Relaxed point defects in Zr2N (P42/mnm)

Each is one defect in a periodic cell, named by the atoms that it adds and removes. Nearby atoms may have rearranged, and its site needn't be the most stable one. Unless it was free, the lattice is the bulk crystal's, which may come from another functional.

One N vacancy (N15Zr32), relaxed in r2SCAN:
47
Lattice="5.4143 5.4143 -6.6066 5.4143 -5.4143 -6.6066 -5.4143 -5.4143 -6.6066" pbc="T T T"
Zr 4.292 -4.292 -18.086
Zr 4.309 -4.309 -14.865
N 2.709 -2.709 -14.855
Zr 1.594 -3.788 -13.213
Zr 3.788 -1.594 -13.213
Zr 1.116 -6.503 -11.566
Zr -1.116 -4.326 -11.566
Zr 4.309 -4.309 -11.562
N 2.709 -2.709 -11.571
Zr 6.503 -1.116 -11.566
Zr 4.326 1.116 -11.566
Zr 1.122 -1.122 -11.479
Zr -1.607 -7.022 -9.91
N 0 -5.414 -9.91
Zr 1.607 -3.807 -9.91
Zr -1.598 -1.598 -9.924
Zr 3.807 -1.607 -9.91
N 0 0 -9.864
N 5.414 0 -9.91
Zr 1.598 1.598 -9.924
Zr 7.022 1.607 -9.91
Zr 1.088 -6.53 -8.254
Zr -1.088 -4.299 -8.254
Zr 4.292 -4.292 -8.341
N -2.718 -2.718 -8.259
Zr 1.105 -1.105 -8.258
Zr 6.53 -1.088 -8.254
Zr 4.299 1.088 -8.254
N 2.718 2.718 -8.259
N 2.705 -2.705 -8.248
N 0 -5.414 -6.607
Zr -3.809 -3.809 -6.607
Zr 1.626 -3.82 -6.607
Zr -1.605 -1.605 -6.607
Zr 3.82 -1.626 -6.607
N 0 0 -6.607
N 5.414 0 -6.607
Zr 1.605 1.605 -6.607
Zr 3.809 3.809 -6.607
N -2.718 -2.718 -4.954
N 2.705 -2.705 -4.965
Zr 1.105 -1.105 -4.955
N 2.718 2.718 -4.954
Zr -1.598 -1.598 -3.289
N 0 0 -3.349
Zr 1.598 1.598 -3.289
Zr 1.122 -1.122 -1.734
